Relaxed surfaces of BaMo2O5 (P2/m)

Miller indices refer to the conventional cell with roughly a = 4.2 Å, b = 3.9 Å, c = 6.3 Å, beta = 105.1°. A slab's termination, or an adsorbate's site, needn't be the most stable one. Unless it was free, the lattice is the bulk crystal's, which may come from another functional.

A (100) slab (8 Ba, 16 Mo and 40 O atoms, net moment 0.7 μB), relaxed in r2SCAN:
64
Lattice="6.2852 0 0 0 7.7778 0 0 0 31.9002" pbc="T T F"
Ba 6.053 7.773 8.09
O 4.312 1.917 8.481
O 4.312 5.851 8.481
O 2.362 7.773 9.083
O 2.423 3.884 9.248
Mo 2.581 1.965 9.389
Mo 2.581 5.803 9.389
O 0.539 1.878 9.856
O 0.54 5.89 9.856
Mo 4.825 1.977 10.396
Mo 4.825 5.791 10.395
O 4.9 3.884 10.481
O 4.9 7.773 10.452
O 2.961 1.93 11.34
O 2.961 5.838 11.34
Ba 1.056 3.884 11.858
Ba 1.049 7.773 11.902
O 5.436 1.944 12.458
O 5.436 5.824 12.458
O 3.506 3.883 13.342
O 3.512 7.773 13.349
Mo 3.614 1.939 13.384
Mo 3.613 5.829 13.384
O 1.614 1.941 13.916
O 1.615 5.826 13.916
Mo 5.906 1.942 14.443
Mo 5.905 5.826 14.443
O 5.998 3.884 14.469
O 6.003 7.773 14.469
O 4.079 1.94 15.369
O 4.079 5.828 15.369
Ba 2.153 3.884 15.922
Ba 2.151 7.773 15.928
O 0.225 1.939 16.481
O 0.225 5.828 16.481
Mo 4.684 1.937 17.407
O 4.586 3.883 17.38
Mo 4.683 5.831 17.407
O 4.591 7.773 17.38
O 2.689 1.937 17.934
O 2.69 5.83 17.933
Mo 0.69 1.94 18.466
O 0.792 3.884 18.5
Mo 0.69 5.828 18.466
O 0.798 7.772 18.508
O 5.153 1.935 19.392
O 5.153 5.833 19.392
Ba 3.255 3.885 19.947
Ba 3.248 7.773 19.992
O 1.343 1.949 20.51
O 1.343 5.818 20.51
O 5.689 3.884 21.398
O 5.689 7.773 21.369
Mo 5.765 1.902 21.455
Mo 5.764 5.866 21.454
O 3.765 2.001 21.994
O 3.764 5.766 21.994
Mo 1.724 1.914 22.461
Mo 1.722 5.854 22.461
O 1.882 7.773 22.602
O 1.943 3.884 22.768
O 6.276 1.962 23.369
O 6.277 5.807 23.37
Ba 4.537 3.885 23.761

A (100) slab with H added as an adsorbate (8 Ba, 1 H, 16 Mo and 40 O atoms, net moment 0.2 μB), relaxed in r2SCAN with the first 33 atoms held:
65
Lattice="6.2852 0 0 0 7.7778 0 0 0 31.9002" pbc="T T F"
Ba 6.053 7.773 6.84
O 4.312 1.917 7.231
O 4.312 5.851 7.231
O 2.362 7.773 7.833
O 2.423 3.884 7.998
Mo 2.581 1.965 8.139
Mo 2.581 5.803 8.139
O 0.539 1.878 8.606
O 0.54 5.89 8.606
Mo 4.825 1.977 9.146
Mo 4.825 5.791 9.145
O 4.9 3.884 9.231
O 4.9 7.773 9.202
O 2.961 1.93 10.09
O 2.961 5.838 10.09
Ba 1.056 3.884 10.608
Ba 1.049 7.773 10.652
O 5.436 1.944 11.208
O 5.436 5.824 11.208
Mo 3.614 1.939 12.134
O 3.506 3.883 12.092
Mo 3.613 5.829 12.134
O 3.512 7.773 12.099
O 1.614 1.941 12.666
O 1.615 5.826 12.666
Mo 5.906 1.942 13.193
O 5.998 3.884 13.219
Mo 5.905 5.826 13.193
O 6.003 7.773 13.219
O 4.079 1.94 14.119
O 4.079 5.828 14.119
Ba 2.153 3.884 14.672
Ba 2.151 7.773 14.678
O 0.219 1.94 15.224
O 0.218 5.828 15.216
O 4.592 3.89 16.132
O 4.594 7.768 16.131
Mo 4.68 1.939 16.161
Mo 4.699 5.83 16.165
O 2.688 1.939 16.675
O 2.693 5.829 16.689
Mo 0.685 1.938 17.207
O 0.791 3.882 17.243
Mo 0.701 5.827 17.24
O 0.796 7.774 17.244
O 5.157 1.934 18.141
O 5.155 5.833 18.135
Ba 3.249 3.911 18.733
Ba 3.253 7.742 18.771
O 1.333 1.937 19.247
O 1.301 5.835 19.217
O 5.707 3.902 20.148
O 5.718 7.756 20.132
Mo 5.754 1.912 20.207
Mo 5.862 5.865 20.256
O 3.777 1.984 20.711
O 3.806 5.774 20.767
Mo 1.734 1.92 21.181
O 1.905 0.025 21.352
O 1.963 3.837 21.418
Mo 1.865 5.861 21.383
O 0.006 1.983 22.095
O 0.008 5.786 22.132
Ba 4.516 3.955 22.596
H 2.346 5.778 23.063

A (100) slab with N added as an adsorbate (8 Ba, 16 Mo, 1 N and 40 O atoms, net moment 1.8 μB), relaxed in r2SCAN with the first 33 atoms held:
65
Lattice="6.2852 0 0 0 7.7778 0 0 0 31.9002" pbc="T T F"
Ba 6.053 7.773 6.84
O 4.312 1.917 7.231
O 4.312 5.851 7.231
O 2.362 7.773 7.833
O 2.423 3.884 7.998
Mo 2.581 1.965 8.139
Mo 2.581 5.803 8.139
O 0.539 1.878 8.606
O 0.54 5.89 8.606
Mo 4.825 1.977 9.146
Mo 4.825 5.791 9.145
O 4.9 3.884 9.231
O 4.9 7.773 9.202
O 2.961 1.93 10.09
O 2.961 5.838 10.09
Ba 1.056 3.884 10.608
Ba 1.049 7.773 10.652
O 5.436 1.944 11.208
O 5.436 5.824 11.208
Mo 3.614 1.939 12.134
O 3.506 3.883 12.092
Mo 3.613 5.829 12.134
O 3.512 7.773 12.099
O 1.614 1.941 12.666
O 1.615 5.826 12.666
Mo 5.906 1.942 13.193
O 5.998 3.884 13.219
Mo 5.905 5.826 13.193
O 6.003 7.773 13.219
O 4.079 1.94 14.119
O 4.079 5.828 14.119
Ba 2.153 3.884 14.672
Ba 2.151 7.773 14.678
O 0.213 1.939 15.206
O 0.223 5.828 15.23
O 4.591 3.884 16.132
O 4.592 7.774 16.132
Mo 4.7 1.939 16.158
Mo 4.686 5.83 16.174
O 2.69 1.938 16.674
O 2.691 5.829 16.701
Mo 0.711 1.939 17.24
O 0.793 3.883 17.249
Mo 0.686 5.826 17.209
O 0.797 7.772 17.252
O 5.127 1.938 18.13
O 5.166 5.835 18.136
Ba 3.231 3.846 18.75
Ba 3.221 0.034 18.771
O 1.293 1.937 19.186
O 1.351 5.823 19.322
O 5.745 0.006 20.126
Mo 5.825 1.927 20.123
O 5.726 3.895 20.161
Mo 5.745 5.878 20.228
O 3.802 5.806 20.6
O 3.82 1.992 20.835
Mo 1.811 5.804 21.227
O 2.12 7.603 21.674
O 2.157 4.08 21.771
O 0.319 1.992 21.944
Mo 2.242 1.768 21.95
O 0.004 5.828 22.094
Ba 4.863 3.768 22.768
N 2.809 1.948 23.505

A (100) slab (8 Ba, 16 Mo and 40 O atoms, net moment 0.9 μB), relaxed in r2SCAN with the first 33 atoms held:
64
Lattice="6.2852 0 0 0 7.7778 0 0 0 31.9002" pbc="T T F"
Ba 6.053 7.773 6.84
O 4.312 1.917 7.231
O 4.312 5.851 7.231
O 2.362 7.773 7.833
O 2.423 3.884 7.998
Mo 2.581 1.965 8.139
Mo 2.581 5.803 8.139
O 0.539 1.878 8.606
O 0.54 5.89 8.606
Mo 4.825 1.977 9.146
Mo 4.825 5.791 9.145
O 4.9 3.884 9.231
O 4.9 7.773 9.202
O 2.961 1.93 10.09
O 2.961 5.838 10.09
Ba 1.056 3.884 10.608
Ba 1.049 7.773 10.652
O 5.436 1.944 11.208
O 5.436 5.824 11.208
Mo 3.614 1.939 12.134
O 3.506 3.883 12.092
Mo 3.613 5.829 12.134
O 3.512 7.773 12.099
O 1.614 1.941 12.666
O 1.615 5.826 12.666
Mo 5.906 1.942 13.193
O 5.998 3.884 13.219
Mo 5.905 5.826 13.193
O 6.003 7.773 13.219
O 4.079 1.94 14.119
O 4.079 5.828 14.119
Ba 2.153 3.884 14.672
Ba 2.151 7.773 14.678
O 0.208 1.938 15.195
O 0.225 5.83 15.235
O 4.59 3.885 16.137
O 4.594 7.771 16.135
Mo 4.696 1.935 16.154
Mo 4.691 5.83 16.182
O 2.689 1.937 16.666
O 2.699 5.829 16.716
Mo 0.711 1.94 17.226
O 0.795 3.884 17.236
Mo 0.695 5.825 17.218
O 0.802 7.773 17.252
O 5.125 1.933 18.136
O 5.177 5.834 18.153
Ba 3.241 3.85 18.74
Ba 3.209 0.025 18.804
O 1.287 1.961 19.126
O 1.386 5.807 19.333
Mo 5.832 1.915 20.108
O 5.77 7.776 20.132
O 5.744 3.885 20.174
Mo 5.79 5.876 20.241
O 3.832 5.767 20.67
O 3.843 1.968 20.938
Mo 1.836 5.779 21.269
O 2.126 7.608 21.66
Mo 2.195 1.769 21.864
O 2.18 4.025 21.871
O 0.34 1.987 21.973
O 0.034 5.823 22.128
Ba 4.814 3.863 22.687
